Relaxed structures from a DFT study of Hf at the coincidence interface of Cu(111) with Ru(0001)

They can include metastable forms and reference structures, such as a clean host or a free molecule. Learned potentials proposed many of the starting structures, and made any amorphous part.

A slab (Cu91HfRu48), relaxed in r2SCAN with the first 25 atoms held:
140
Lattice="8.8487 2.1895 0 -6.3205 6.5684 0 0 0 34.05" pbc="T T F"
Ru 1.866 1.82 12.896
Ru -0.639 2.51 12.896
Ru 6.286 2.876 12.884
Ru 3.737 3.631 12.874
Ru 1.248 4.398 12.884
Ru -1.245 5.075 12.879
Ru 5.706 5.415 12.874
Ru -3.764 5.81 12.884
Ru 3.176 6.228 12.874
Ru -6.305 6.564 12.896
Ru 0.625 6.947 12.879
Ru -1.93 7.631 12.879
Cu 0.414 1.442 15.114
Cu 5.542 1.466 15.132
Cu 0.399 5.747 15.132
Cu -2.17 5.871 15.132
Cu 3.009 1.429 15.15
Cu 1.751 3.516 15.176
Cu -0.872 3.696 15.15
Cu 6.798 3.752 15.176
Cu -4.779 5.815 15.176
Cu 1.633 7.959 15.15
Cu 4.342 3.646 15.269
Cu -3.458 3.742 15.269
Cu 2.887 5.697 15.269
Hf 0.413 1.44 4.534
Ru 0.849 2.966 6.441
Ru 7.724 3.246 6.446
Ru -4.805 6.87 6.441
Ru 3.361 2.174 6.482
Ru -1.696 3.629 6.481
Ru 5.25 3.991 6.51
Ru 2.731 4.736 6.51
Ru 0.208 5.463 6.503
Ru -2.321 6.176 6.506
Ru 4.636 6.545 6.508
Ru 2.101 7.279 6.481
Ru -0.439 8.011 6.505
Ru 1.889 1.809 8.628
Ru -0.641 2.537 8.629
Ru 3.776 3.631 8.588
Ru -1.266 5.083 8.583
Ru 5.684 5.447 8.587
Ru 3.157 6.193 8.587
Ru 0.628 6.925 8.581
Ru -1.914 7.645 8.584
Ru 2.522 8.739 8.628
Ru 6.3 2.9 8.66
Ru 1.261 4.373 8.658
Ru -3.793 5.81 8.659
Ru 3.362 2.171 10.774
Ru 0.833 2.905 10.778
Ru 7.788 3.263 10.777
Ru -1.69 3.631 10.774
Ru 5.251 3.994 10.788
Ru 2.735 4.736 10.787
Ru 0.198 5.467 10.753
Ru -2.311 6.186 10.753
Ru 4.635 6.544 10.787
Ru -4.848 6.917 10.777
Ru 2.101 7.282 10.773
Ru -0.433 7.999 10.754
Cu 1.682 0.728 17.213
Cu 0.393 2.889 17.213
Cu 8.015 2.882 17.212
Cu -0.878 5.095 17.229
Cu 0.42 7.248 17.229
Cu -2.093 7.295 17.229
Cu -2.122 2.916 17.258
Cu 2.962 2.893 17.257
Cu 5.521 2.887 17.27
Cu 1.644 5.047 17.269
Cu -3.395 5.135 17.27
Cu 4.206 5.086 17.315
Cu 2.929 7.259 17.257
Cu 6.75 2.148 19.309
Cu -0.855 2.153 19.299
Cu 1.67 2.169 19.298
Cu 4.213 2.167 19.315
Cu 0.392 4.343 19.309
Cu 2.933 4.348 19.332
Cu 5.475 4.346 19.332
Cu -2.125 4.356 19.315
Cu -5.9 6.543 19.299
Cu -0.852 6.541 19.304
Cu 1.676 6.531 19.314
Cu 4.205 6.549 19.332
Cu -3.378 6.563 19.31
Cu 0.409 1.425 21.369
Cu 2.936 1.432 21.375
Cu 5.468 1.425 21.374
Cu -3.383 3.615 21.386
Cu -0.861 3.61 21.374
Cu 1.666 3.614 21.378
Cu 4.201 3.615 21.386
Cu 6.733 3.61 21.378
Cu -4.645 5.81 21.379
Cu -2.12 5.807 21.375
Cu 0.406 5.802 21.374
Cu 2.937 5.804 21.386
Cu 1.679 7.991 21.375
Cu 1.67 0.696 23.439
Cu -2.123 2.881 23.443
Cu 0.404 2.882 23.439
Cu 2.932 2.885 23.443
Cu 5.463 2.882 23.442
Cu 7.992 2.882 23.439
Cu -3.386 5.074 23.442
Cu -0.86 5.072 23.438
Cu 1.668 5.073 23.442
Cu 4.198 5.073 23.447
Cu -2.123 7.264 23.438
Cu 0.406 7.262 23.438
Cu 2.935 7.263 23.443
Cu -0.861 2.145 25.498
Cu 1.666 2.146 25.498
Cu 4.195 2.146 25.498
Cu 6.724 2.145 25.497
Cu -2.125 4.335 25.498
Cu 0.402 4.335 25.497
Cu 2.93 4.335 25.5
Cu 5.459 4.334 25.501
Cu -5.917 6.525 25.498
Cu -3.389 6.526 25.497
Cu -0.861 6.525 25.495
Cu 1.667 6.525 25.498
Cu 4.196 6.525 25.501
Cu 0.403 1.413 27.54
Cu 2.931 1.413 27.539
Cu 5.46 1.413 27.538
Cu -3.389 3.603 27.541
Cu -0.861 3.602 27.54
Cu 1.666 3.603 27.54
Cu 4.195 3.602 27.541
Cu 6.724 3.602 27.541
Cu -4.653 5.792 27.54
Cu -2.125 5.792 27.538
Cu 0.403 5.792 27.538
Cu 2.931 5.792 27.541
Cu 1.667 7.981 27.539
